Relaxed structures from a DFT study of N on As's site at the coherent twin boundary on (111) in GaAs (F-43m); a rotation twin

They can include metastable forms, forms that only their symmetry keeps from distorting, and reference structures, such as a clean host or a free molecule. Many lattices were held, and may come from another functional. Learned potentials proposed many of the starting structures, and made any amorphous part.

A periodic cell with the fault and a point defect at one site (119 As, 120 Ga and 1 N atoms), relaxed in r2SCAN:
240
Lattice="12.0318 -6.9465 0 0 13.8931 0 0 0 32.7749" pbc="T T T"
Ga 0.001 0 0.373
As 10.079 -3.566 2.441
As 6.006 -3.467 2.437
N 0.001 -0.002 2.444
As 3.906 0.002 2.44
As 8.023 0 2.448
As 1.956 3.38 2.441
As 6.029 3.48 2.437
As 10.083 3.563 2.44
As 0.002 6.933 2.438
As 4.012 6.946 2.448
As 8.128 6.949 2.44
As 1.952 10.509 2.441
Ga 1.697 -0.979 3.132
Ga 0.002 1.956 3.131
Ga 10.338 5.967 3.132
Ga 8.022 -4.63 3.239
Ga 4.014 2.316 3.239
Ga 0.002 9.261 3.239
Ga 10.045 -1.213 3.251
Ga 5.962 -1.145 3.251
Ga 8.063 2.357 3.251
Ga 1.991 5.733 3.251
Ga 6.074 5.802 3.251
Ga 3.974 9.303 3.251
As 1.95 -1.125 5.619
As 0.002 2.248 5.618
As 10.086 5.822 5.619
As 8.03 -4.635 5.696
As 10.025 -1.17 5.699
As 6.009 -1.149 5.699
As 4.007 2.312 5.696
As 8.036 2.318 5.699
As 2.011 5.776 5.699
As 6.027 5.797 5.699
As 0.003 9.269 5.696
As 4.001 9.265 5.699
Ga 10.04 -5.795 6.528
Ga 3.975 -2.294 6.463
Ga 8.015 -2.324 6.52
Ga 1.997 1.151 6.528
Ga 6.016 1.17 6.52
Ga 10.041 1.154 6.52
Ga 0.002 4.587 6.463
Ga 4.022 4.623 6.52
Ga 8.061 4.653 6.463
Ga 1.996 8.1 6.52
Ga 6.021 8.116 6.52
Ga 0.003 11.59 6.528
As 10.028 -5.789 8.995
As 3.992 -2.304 8.952
As 8.015 -2.316 8.989
As 2.007 1.157 8.995
As 6.021 1.164 8.989
As 10.032 1.151 8.989
As 0.002 4.607 8.952
As 4.02 4.631 8.989
As 8.043 4.642 8.952
As 2.004 8.097 8.989
As 6.014 8.11 8.989
As 0.002 11.577 8.995
Ga 8.02 -4.63 9.813
Ga 2.004 -1.157 9.816
Ga 6.004 -1.157 9.797
Ga 10.034 -1.171 9.797
Ga 0.001 2.311 9.816
Ga 4.014 2.316 9.813
Ga 8.03 2.326 9.796
Ga 2.001 5.776 9.797
Ga 6.031 5.789 9.796
Ga 10.031 5.79 9.816
Ga 0.002 9.258 9.813
Ga 4.004 9.273 9.796
As 8.022 -4.63 12.269
As 2.007 -1.158 12.272
As 6.012 -1.159 12.257
As 10.032 -1.161 12.257
As 0.001 2.316 12.272
As 4.012 2.316 12.269
As 8.024 2.321 12.257
As 2.003 5.785 12.257
As 6.023 5.788 12.257
As 10.027 5.789 12.272
As 0.001 9.262 12.269
As 4.01 9.268 12.257
Ga 6.015 -3.472 13.086
Ga 10.027 -3.473 13.09
Ga 0.001 0 13.091
Ga 4.012 0.001 13.09
Ga 8.022 0 13.071
Ga 2.007 3.474 13.09
Ga 6.019 3.475 13.086
Ga 10.028 3.473 13.09
Ga 0.001 6.944 13.086
Ga 4.011 6.947 13.071
Ga 8.021 6.947 13.09
Ga 2.006 10.419 13.09
As 6.015 -3.472 15.546
As 10.026 -3.472 15.549
As 0 0.001 15.549
As 4.012 0.001 15.549
As 8.021 0.001 15.535
As 2.006 3.475 15.549
As 6.017 3.475 15.546
As 10.026 3.473 15.549
As 0 6.946 15.546
As 4.011 6.947 15.535
As 8.021 6.947 15.549
As 2.006 10.42 15.549
Ga 10.026 -5.788 16.37
Ga 4.01 -2.315 16.37
Ga 8.02 -2.313 16.367
Ga 2.006 1.159 16.37
Ga 6.018 1.158 16.367
Ga 10.025 1.156 16.367
Ga 0 4.632 16.37
Ga 4.011 4.634 16.367
Ga 8.021 4.632 16.37
Ga 2.007 8.103 16.367
Ga 6.013 8.105 16.367
Ga 0 11.578 16.37
As 10.026 -5.788 18.829
As 4.01 -2.315 18.829
As 8.02 -2.313 18.828
As 2.004 1.159 18.829
As 6.017 1.158 18.828
As 10.025 1.158 18.828
As -0.001 4.632 18.829
As 4.01 4.634 18.828
As 8.02 4.632 18.829
As 2.006 8.104 18.828
As 6.014 8.105 18.828
As -0.001 11.579 18.829
Ga 8.019 -4.63 19.648
Ga 4.01 2.317 19.648
Ga -0.001 9.262 19.648
Ga 2.005 -1.157 19.651
Ga 6.014 -1.157 19.653
Ga 10.026 -1.157 19.653
Ga -0.001 2.317 19.651
Ga 8.02 2.317 19.653
Ga 2.004 5.789 19.653
Ga 6.015 5.789 19.653
Ga 10.025 5.789 19.65
Ga 4.01 9.263 19.653
As 8.021 -4.631 22.106
As 12.03 -4.63 22.108
As 2.004 -1.157 22.108
As 6.014 -1.159 22.111
As 10.027 -1.156 22.111
As 4.008 2.316 22.106
As 8.019 2.318 22.111
As 12.03 2.318 22.106
As 2.002 5.79 22.111
As 6.015 5.788 22.111
As 10.025 5.79 22.108
As 4.011 9.265 22.111
Ga 12.03 -6.946 22.933
Ga 6.019 -3.475 22.942
Ga 10.025 -3.474 22.937
Ga 4.008 0.001 22.937
Ga 8.019 0.001 22.934
Ga 12.03 0.006 22.942
Ga 2.004 3.473 22.937
Ga 6.01 3.471 22.942
Ga 10.026 3.475 22.937
Ga 4.009 6.947 22.934
Ga 8.021 6.948 22.937
Ga 2.003 10.421 22.937
As 6.026 -3.479 25.416
As 10.028 -3.473 25.41
As -0.001 0.001 25.406
As 4.008 -0.001 25.41
As 8.02 0.001 25.404
As 2.002 3.473 25.41
As 6.004 3.468 25.416
As 10.025 3.476 25.41
As 4.009 6.947 25.404
As 8.022 6.946 25.41
As -0.001 6.96 25.416
As 2.005 10.423 25.41
Ga 2.002 -1.155 26.234
Ga 6.017 -1.159 26.227
Ga 10.027 -1.154 26.227
Ga 0 2.313 26.234
Ga 8.018 2.316 26.227
Ga 2.003 5.792 26.227
Ga 6.014 5.787 26.227
Ga 10.029 5.792 26.234
Ga 4.013 9.263 26.227
Ga 8.034 -4.638 26.252
Ga 3.996 2.309 26.252
Ga -0.001 9.279 26.252
As 8.047 -4.646 28.717
As 2.003 -1.157 28.693
As 6.017 -1.161 28.681
As 10.028 -1.154 28.681
As -0.001 2.314 28.693
As 3.984 2.3 28.718
As 8.016 2.315 28.681
As 2.003 5.793 28.681
As 6.013 5.785 28.681
As 10.027 5.79 28.693
As -0.001 9.293 28.718
As 4.014 9.262 28.681
Ga 4.012 -2.316 29.503
Ga 8.025 -2.317 29.5
Ga 6.012 1.155 29.5
Ga 10.025 1.163 29.5
Ga 0 4.634 29.503
Ga 4.006 4.63 29.5
Ga 8.019 4.63 29.502
Ga 2.006 8.109 29.5
Ga 6.019 8.101 29.5
Ga 10.063 -5.81 29.558
Ga 1.968 1.137 29.558
Ga 0 11.62 29.558
As 10.083 -5.821 32.042
As 4.002 -2.311 31.954
As 8.022 -2.316 31.954
As 1.95 1.125 32.042
As 6.016 1.157 31.954
As 10.027 1.158 31.954
As 0 4.621 31.954
As 4.011 4.631 31.954
As 8.03 4.636 31.954
As 2.006 8.104 31.954
As 6.017 8.104 31.954
As 0 11.642 32.042
Ga 6.009 -3.469 32.759
Ga 10.02 -3.484 32.771
Ga 4.006 0.012 32.771
Ga 8.022 0 32.771
Ga 2.013 3.462 32.771
Ga 6.024 3.478 32.759
Ga 10.04 3.473 32.771
Ga 0.001 6.938 32.759
Ga 4.011 6.947 32.771
Ga 8.028 6.958 32.771
Ga 1.993 10.419 32.771

A periodic cell with the fault and a point defect at one site (119 As, 120 Ga and 1 N atoms), relaxed in r2SCAN:
240
Lattice="12.0318 -6.9465 0 0 13.8931 0 0 0 32.7749" pbc="T T T"
As 6.018 -3.475 2.449
As 10.028 -3.474 2.447
As 0.001 -0.001 2.448
As 4.012 -0.001 2.447
As 2.007 3.473 2.447
As 6.016 3.472 2.449
As 10.028 3.472 2.448
As 0.002 6.947 2.449
As 8.023 6.945 2.447
As 2.007 10.419 2.448
As 8.023 -0.001 2.457
As 4.012 6.946 2.457
Ga 8.025 -4.633 3.271
Ga 2.007 -1.158 3.268
Ga 6.015 -1.16 3.274
Ga 10.031 -1.16 3.274
Ga 0.002 2.315 3.268
Ga 4.011 2.314 3.271
Ga 8.023 2.318 3.274
Ga 2.004 5.787 3.274
Ga 6.021 5.786 3.275
Ga 10.028 5.788 3.268
Ga 0.002 9.263 3.271
Ga 4.013 9.265 3.275
As 8.025 -4.633 5.728
As 2.004 -1.157 5.726
As 6.011 -1.161 5.733
As 10.033 -1.163 5.733
As 0.001 2.313 5.726
As 4.01 2.314 5.728
As 8.024 2.322 5.733
As 2.001 5.784 5.733
As 6.024 5.786 5.733
As 10.029 5.79 5.727
As 0.001 9.265 5.728
As 4.01 9.269 5.733
Ga 10.032 -5.791 6.557
Ga 4 -2.309 6.575
Ga 8.021 -2.316 6.551
Ga 2.003 1.156 6.556
Ga 6.018 1.158 6.551
Ga 10.029 1.156 6.551
Ga 0.002 4.618 6.575
Ga 4.013 4.631 6.551
Ga 8.034 4.637 6.576
Ga 2.006 8.103 6.551
Ga 6.016 8.105 6.551
Ga 0.001 11.582 6.557
As 10.027 -5.789 9.031
As 8.017 -2.316 9.02
As 2.005 1.158 9.031
As 6.018 1.162 9.02
As 10.029 1.153 9.02
As 4.016 4.631 9.02
As 2.003 8.101 9.02
As 6.014 8.109 9.02
As 0 11.579 9.031
As 3.984 -2.3 9.056
As 0 4.6 9.056
As 8.048 4.646 9.056
Ga 8.019 -4.63 9.845
Ga 6.012 -1.155 9.842
Ga 10.025 -1.164 9.842
Ga 4.013 2.317 9.845
Ga 8.026 2.317 9.842
Ga 2.006 5.784 9.841
Ga 6.02 5.792 9.842
Ga 0 9.26 9.845
Ga 4.005 9.264 9.842
Ga 1.968 -1.136 9.898
Ga 0 2.273 9.897
Ga 10.063 5.81 9.898
As 8.029 -4.635 12.294
As 6.015 -1.156 12.293
As 10.025 -1.158 12.293
As 4.003 2.312 12.294
As 8.022 2.316 12.293
As 2.005 5.789 12.293
As 6.016 5.791 12.294
As 0 9.272 12.294
As 4.009 9.263 12.294
As 1.95 -1.125 12.38
As 0 2.253 12.379
As 10.081 5.821 12.38
Ga 6.021 -3.476 13.098
Ga 10.039 -3.473 13.109
Ga 4.004 -0.01 13.11
Ga 8.02 0 13.111
Ga 1.992 3.474 13.109
Ga 6.009 3.47 13.098
Ga 10.019 3.485 13.11
Ga 4.01 6.947 13.112
Ga 8.027 6.936 13.11
Ga -0.001 6.954 13.098
Ga 2.011 10.431 13.11
Ga -0.001 0.001 13.483
As 10.079 -3.562 15.554
As 6.025 -3.478 15.552
N 0 0 15.555
As 3.905 -0.001 15.554
As 8.02 0.001 15.563
As 1.95 3.385 15.554
As 6.005 3.469 15.551
As 10.075 3.566 15.554
As 4.01 6.948 15.563
As 8.125 6.945 15.554
As -0.001 6.959 15.551
As 1.954 10.512 15.554
Ga 10.335 -5.967 16.243
Ga 1.695 0.98 16.243
Ga -0.001 11.934 16.244
Ga 8.058 -2.356 16.365
Ga 4.009 -2.315 16.354
Ga 12.03 -2.315 16.354
Ga 5.959 1.147 16.365
Ga 10.042 1.212 16.365
Ga 3.971 4.59 16.365
Ga 8.019 4.632 16.354
Ga 6.07 8.093 16.365
Ga 1.987 8.159 16.365
As 10.083 -5.821 18.731
As 1.947 1.126 18.731
As -0.001 11.644 18.731
As 4.004 -2.312 18.813
As 8.031 -2.318 18.814
As 6.006 1.151 18.815
As 10.023 1.17 18.814
As -0.001 4.626 18.813
As 3.999 4.629 18.815
As 8.025 4.635 18.813
As 2.007 8.116 18.815
As 6.023 8.098 18.814
Ga 8.058 -4.652 19.573
Ga 12.03 -4.644 19.634
Ga 1.992 -1.15 19.634
Ga 6.013 -1.167 19.63
Ga 10.034 -1.154 19.629
Ga 3.971 2.295 19.574
Ga 8.012 2.323 19.63
Ga 12.03 2.36 19.574
Ga 1.994 5.793 19.63
Ga 6.016 5.78 19.63
Ga 10.036 5.796 19.634
Ga 4.017 9.269 19.63
As 8.042 -4.643 22.047
As 3.988 2.304 22.047
As -0.001 9.287 22.048
As 2.003 -1.156 22.086
As 6.018 -1.16 22.084
As 10.027 -1.153 22.084
As -0.001 2.314 22.086
As 8.016 2.316 22.084
As 2.003 5.794 22.084
As 6.012 5.786 22.084
As 10.027 5.79 22.086
As 4.014 9.262 22.084
Ga 6.031 -3.482 22.891
Ga 10.027 -3.473 22.906
Ga -0.001 0 22.915
Ga 4.008 -0.001 22.906
Ga 8.02 0.001 22.909
Ga 12.03 0.019 22.891
Ga 2.002 3.473 22.906
Ga 5.998 3.464 22.891
Ga 10.025 3.475 22.906
Ga 4.009 6.947 22.909
Ga 8.021 6.946 22.906
Ga 2.005 10.422 22.906
As 6.023 -3.477 25.368
As 10.026 -3.473 25.378
As 0 0 25.385
As 4.011 0 25.378
As 8.021 0 25.38
As 2.006 3.474 25.379
As 6.009 3.47 25.368
As 10.026 3.473 25.378
As 4.011 6.947 25.38
As 8.021 6.947 25.378
As 0 6.955 25.368
As 2.006 10.419 25.379
Ga 8.023 -4.632 26.205
Ga 2.007 -1.158 26.203
Ga 6.017 -1.161 26.198
Ga 10.03 -1.155 26.198
Ga 0.001 2.317 26.203
Ga 4.01 2.315 26.205
Ga 8.018 2.317 26.198
Ga 2.003 5.792 26.198
Ga 6.015 5.785 26.198
Ga 10.026 5.788 26.203
Ga 0 9.264 26.205
Ga 4.015 9.263 26.198
As 8.022 -4.632 28.662
As 2.007 -1.159 28.661
As 6.017 -1.16 28.657
As 10.029 -1.157 28.657
As 0.001 2.316 28.661
As 4.011 2.315 28.662
As 8.02 2.316 28.657
As 2.005 5.789 28.657
As 6.017 5.786 28.657
As 10.026 5.788 28.661
As 0.001 9.261 28.662
As 4.013 9.262 28.657
Ga 10.028 -5.789 29.482
Ga 4.012 -2.317 29.482
Ga 8.023 -2.314 29.481
Ga 2.006 1.157 29.482
Ga 6.018 1.156 29.481
Ga 10.026 1.157 29.481
Ga 0.001 4.631 29.482
Ga 4.011 4.632 29.481
Ga 8.021 4.63 29.482
Ga 2.008 8.104 29.481
Ga 6.016 8.102 29.481
Ga 0.001 11.577 29.482
As 10.028 -5.79 31.941
As 4.013 -2.317 31.942
As 8.023 -2.315 31.942
As 2.007 1.157 31.942
As 6.018 1.156 31.942
As 10.026 1.156 31.942
As 0.001 4.631 31.941
As 4.012 4.631 31.942
As 8.022 4.63 31.941
As 2.008 8.103 31.942
As 6.016 8.102 31.942
As 0.001 11.577 31.942
Ga 6.018 -3.475 32.764
Ga 10.028 -3.474 32.763
Ga 0.002 -0.001 32.763
Ga 4.013 -0.001 32.763
Ga 8.023 -0.001 32.77
Ga 2.007 3.473 32.763
Ga 6.017 3.472 32.764
Ga 10.028 3.472 32.763
Ga 0.002 6.947 32.764
Ga 4.012 6.946 32.77
Ga 8.022 6.946 32.763
Ga 2.007 10.419 32.763
